Relaxed surfaces of GeAl3Pd4 (Im-3m)

Miller indices refer to the conventional cell with roughly a = 6.1 Å. A slab's termination, or an adsorbate's site, needn't be the most stable one. Unless it was free, the lattice is the bulk crystal's, which may come from another functional.

A (110) slab (9 Al, 3 Ge and 12 Pd atoms), relaxed in r2SCAN with the first 8 atoms held:
24
Lattice="5.309 0 0 -1.7697 5.0054 0 0 0 25.117" pbc="T T F"
Pd 0.885 1.251 11.475
Al 3.539 1.251 11.475
Al 0 3.754 11.475
Pd 2.655 3.754 11.475
Ge 0 0 13.642
Pd 2.655 0 13.642
Pd -0.885 2.503 13.642
Al 1.77 2.503 13.642
Al 3.552 1.242 7.075
Al -0.013 3.763 7.075
Pd 0.875 1.238 7.219
Pd 2.664 3.768 7.219
Ge 1.77 2.503 9.249
Al 0 0 9.26
Pd 2.655 0 9.369
Pd -0.885 2.503 9.369
Pd 0.896 1.268 15.742
Pd 2.643 3.738 15.742
Al 3.513 1.27 15.875
Al 0.027 3.735 15.875
Al 0 0 17.874
Pd 2.655 0 17.903
Pd -0.885 2.503 17.903
Ge 1.77 2.503 18.166

A (431) slab (27 Al, 9 Ge and 36 Pd atoms), relaxed in r2SCAN with the first 32 atoms held:
72
Lattice="5.309 0 0 1.7697 18.0472 0 0 0 24.4992" pbc="T T F"
Pd 0.885 2.776 10.146
Al 3.539 2.776 10.146
Ge 1.77 11.8 10.146
Pd 4.424 11.8 10.146
Al 1.77 0.347 10.747
Pd 4.424 0.347 10.747
Pd 2.655 9.371 10.747
Al 5.309 9.371 10.747
Pd 0.885 6.941 11.348
Ge 3.539 6.941 11.348
Al 1.77 15.965 11.348
Pd 4.424 15.965 11.348
Al 1.77 4.512 11.949
Pd 4.424 4.512 11.949
Pd 2.655 13.535 11.949
Al 5.309 13.535 11.949
Pd 2.655 2.082 12.55
Ge 5.309 2.082 12.55
Al 3.539 11.106 12.55
Pd 6.194 11.106 12.55
Al 1.77 8.677 13.151
Pd 4.424 8.677 13.151
Pd 2.655 17.7 13.151
Al 5.309 17.7 13.151
Pd 2.655 6.247 13.752
Al 5.309 6.247 13.752
Ge 3.539 15.271 13.752
Pd 6.194 15.271 13.752
Pd 0.885 3.818 14.354
Al 3.539 3.818 14.354
Al 1.77 12.841 14.354
Pd 4.424 12.841 14.354
Al 1.77 14.803 7.344
Pd 0.846 5.755 7.39
Al 3.543 5.89 7.374
Pd 4.383 14.805 7.385
Ge 1.759 3.417 7.521
Al 5.293 12.471 7.648
Pd 4.396 3.448 7.865
Pd 2.655 12.485 7.877
Ge 5.473 16.945 7.985
Al 3.555 10.073 8.233
Pd 2.624 1.143 8.413
Al 5.302 1.07 8.382
Pd 6.195 10.155 8.441
Al 1.771 7.737 8.658
Pd 4.468 7.768 8.856
Pd 2.663 16.739 8.915
Al 5.277 5.205 9.588
Al 3.543 14.274 9.598
Pd 2.614 5.185 9.677
Pd 6.202 14.221 9.699
Pd 4.429 1.318 14.823
Pd 2.686 10.396 14.814
Ge 5.36 10.387 14.92
Al 1.833 1.369 14.967
Pd 0.869 7.881 15.602
Pd 4.41 16.926 15.553
Al 3.514 7.914 15.729
Al 1.725 16.971 15.774
Pd 4.444 5.477 16.047
Pd 2.644 14.511 16.053
Al 5.327 14.578 16.242
Ge 1.79 5.565 16.354
Pd 2.682 3.157 16.619
Pd 6.205 12.196 16.636
Al 5.289 3.057 16.686
Al 3.513 12.205 16.842
Pd 4.415 9.858 17.118
Pd 0.942 0.793 17.165
Al 1.759 9.804 17.203
Ge 3.557 0.752 17.346

A (431) slab (27 Al, 9 Ge and 36 Pd atoms), relaxed in r2SCAN with the first 28 atoms held:
72
Lattice="5.309 0 0 1.7697 18.0472 0 0 0 25.1003" pbc="T T F"
Al 1.77 4.512 10.747
Pd 4.424 4.512 10.747
Pd 2.655 13.535 10.747
Al 5.309 13.535 10.747
Pd 2.655 2.082 11.348
Ge 5.309 2.082 11.348
Al 3.539 11.106 11.348
Pd 6.194 11.106 11.348
Al 1.77 8.677 11.949
Pd 4.424 8.677 11.949
Pd 2.655 17.7 11.949
Al 5.309 17.7 11.949
Pd 2.655 6.247 12.55
Al 5.309 6.247 12.55
Ge 3.539 15.271 12.55
Pd 6.194 15.271 12.55
Pd 0.885 3.818 13.151
Al 3.539 3.818 13.151
Al 1.77 12.841 13.151
Pd 4.424 12.841 13.151
Al 1.77 1.388 13.752
Pd 4.424 1.388 13.752
Pd 2.655 10.412 13.752
Ge 5.309 10.412 13.752
Pd 0.885 7.982 14.354
Al 3.539 7.982 14.354
Al 1.77 17.006 14.354
Pd 4.424 17.006 14.354
Al 5.314 0.996 7.343
Pd 2.623 0.844 7.371
Ge 5.273 16.527 7.541
Al 1.761 7.594 7.873
Pd 2.609 16.611 7.869
Pd 4.422 7.541 7.983
Al 5.322 5.202 8.262
Al 3.537 14.272 8.414
Pd 6.173 14.266 8.428
Pd 2.641 5.24 8.496
Al 3.529 2.84 8.641
Ge 1.744 11.813 8.751
Pd 0.907 2.866 8.864
Pd 4.41 11.897 9.049
Al 5.339 9.46 9.377
Pd 2.668 9.474 9.505
Al 1.743 0.328 9.58
Pd 4.392 0.392 9.67
Al 1.704 15.987 10.114
Ge 3.506 6.996 10.2
Pd 0.863 6.961 10.282
Pd 4.406 15.983 10.255
Pd 2.668 14.538 14.819
Pd 4.436 5.56 14.879
Ge 1.793 5.55 14.96
Al 5.371 14.549 14.954
Pd 2.648 3.085 15.413
Al 5.302 3.088 15.508
Pd 6.178 12.058 15.568
Al 3.496 12.102 15.77
Pd 4.405 9.634 16.05
Pd 0.911 0.651 16.157
Al 1.79 9.692 16.243
Pd 6.245 16.315 16.626
Pd 2.666 7.281 16.657
Al 3.537 16.259 16.696
Al 5.287 7.335 16.85
Ge 3.334 0.436 17.21
Pd 0.885 4.916 17.198
Pd 4.486 13.976 17.157
Ge 1.806 13.899 17.328
Al 3.558 4.927 17.405
Pd 4.464 2.585 17.727
Al 1.764 2.592 17.771

A (211) slab (15 Al, 5 Ge and 20 Pd atoms), relaxed in r2SCAN:
40
Lattice="5.309 0 0 0 8.6696 0 0 0 26.7935" pbc="T T F"
Al 5.292 6.442 7.367
Pd 2.623 6.497 7.431
Ge 3.566 0.051 8.163
Al 3.529 4.333 8.323
Pd 0.912 4.389 8.543
Pd 0.896 8.615 8.496
Al 1.828 2.152 9.474
Pd 4.454 2.162 9.475
Al 1.783 6.528 9.733
Pd 4.409 6.5 9.839
Al 0.004 0.035 10.849
Pd 2.709 0.052 10.855
Pd 2.66 4.288 10.94
Ge 5.292 4.282 10.875
Pd 0.893 2.164 12.097
Al 3.568 2.159 12.091
Pd 0.875 6.515 12.192
Al 3.514 6.514 12.185
Ge 1.77 0.039 13.397
Pd 4.424 0.04 13.397
Al 1.77 4.313 13.397
Pd 4.424 4.303 13.397
Al 0.025 6.514 14.608
Pd 2.665 6.515 14.602
Pd 2.647 2.164 14.696
Al 5.28 2.159 14.702
Al 3.535 0.035 15.945
Pd 0.831 0.052 15.939
Pd 0.88 4.288 15.854
Ge 3.556 4.282 15.919
Pd 4.439 6.5 16.954
Al 1.756 6.528 17.06
Al 1.711 2.152 17.32
Pd 4.394 2.162 17.319
Pd 2.628 4.389 18.25
Pd 2.643 8.615 18.297
Al 0.01 4.333 18.47
Ge 5.282 0.051 18.631
Al 3.556 6.442 19.427
Pd 0.916 6.497 19.362

A (321) slab (21 Al, 7 Ge and 28 Pd atoms), relaxed in r2SCAN with the first 24 atoms held:
56
Lattice="5.309 0 0 -1.7697 13.243 0 0 0 24.9296" pbc="T T F"
Pd 0.885 3.311 10.417
Al 3.539 3.311 10.417
Al 0 9.932 10.417
Pd 2.655 9.932 10.417
Al 1.77 0.946 11.236
Pd 4.424 0.946 11.236
Pd 0.885 7.567 11.236
Ge 3.539 7.567 11.236
Al 1.77 5.203 12.055
Pd 4.424 5.203 12.055
Pd 0.885 11.824 12.055
Al 3.539 11.824 12.055
Ge 0 2.838 12.874
Pd 2.655 2.838 12.874
Pd -0.885 9.459 12.874
Al 1.77 9.459 12.874
Pd 0.885 0.473 13.694
Al 3.539 0.473 13.694
Al 0 7.094 13.694
Pd 2.655 7.094 13.694
Pd 0.885 4.73 14.513
Al 3.539 4.73 14.513
Ge 0 11.351 14.513
Pd 2.655 11.351 14.513
Al 3.517 6.158 7.346
Al -0.019 12.732 7.258
Pd 0.828 6.061 7.381
Pd 2.64 12.703 7.383
Ge 1.75 3.744 7.753
Al 3.545 10.405 7.878
Pd 4.383 3.823 8.098
Pd 0.863 10.459 8.106
Al 1.755 8.096 8.519
Al 0.03 1.47 8.614
Pd 2.655 1.495 8.737
Pd -0.882 8.142 8.706
Al -0.023 5.683 9.639
Pd 2.618 5.7 9.731
Pd -0.906 12.338 9.721
Ge 1.739 12.341 9.651
Pd 4.427 2.312 15.214
Pd 0.881 8.941 15.191
Al 1.82 2.339 15.332
Al 3.528 8.912 15.284
Pd -0.854 6.556 16.151
Pd 0.889 13.174 16.159
Al 3.494 13.241 16.362
Pd 2.7 4.228 16.84
Pd -0.9 10.832 16.806
Al -0.017 4.175 16.927
Al 1.775 10.853 17.013
Ge 1.528 6.4 17.279
Pd 2.696 8.565 17.544
Pd 0.957 1.958 17.591
Al -0.004 8.601 17.6
Ge 3.585 1.918 17.79

A (211) slab (15 Al, 5 Ge and 20 Pd atoms), relaxed in r2SCAN with the first 16 atoms held:
40
Lattice="5.309 0 0 0 8.6696 0 0 0 25.5421" pbc="T T F"
Al 0 0 10.894
Pd 2.655 0 10.894
Ge 0 4.335 10.894
Pd 2.655 4.335 10.894
Pd 0.885 2.167 12.145
Al 3.539 2.167 12.145
Pd 0.885 6.502 12.145
Al 3.539 6.502 12.145
Ge 1.77 0 13.397
Pd 4.424 0 13.397
Al 1.77 4.335 13.397
Pd 4.424 4.335 13.397
Al 0 2.167 14.648
Pd 2.655 2.167 14.648
Al 0 6.502 14.648
Pd 2.655 6.502 14.648
Ge 3.883 0 7.027
Al 0.04 2.19 7.341
Al 0.04 6.479 7.341
Pd 2.649 2.117 7.379
Pd 2.649 6.553 7.379
Al 3.556 4.335 8.201
Pd 0.846 0 8.449
Pd 0.926 4.335 8.359
Al 1.818 2.129 9.675
Al 1.818 6.541 9.675
Pd 4.461 2.185 9.758
Pd 4.461 6.485 9.758
Pd 0.89 4.335 15.793
Pd 0.847 0 15.856
Al 3.551 0 15.9
Ge 3.557 4.335 15.855
Pd 4.433 2.163 17.126
Pd 4.433 6.507 17.126
Al 1.729 2.12 17.311
Al 1.729 6.549 17.311
Pd 2.642 4.335 18.142
Pd 2.724 0 18.208
Al 5.306 4.335 18.259
Ge 0.033 0 18.47
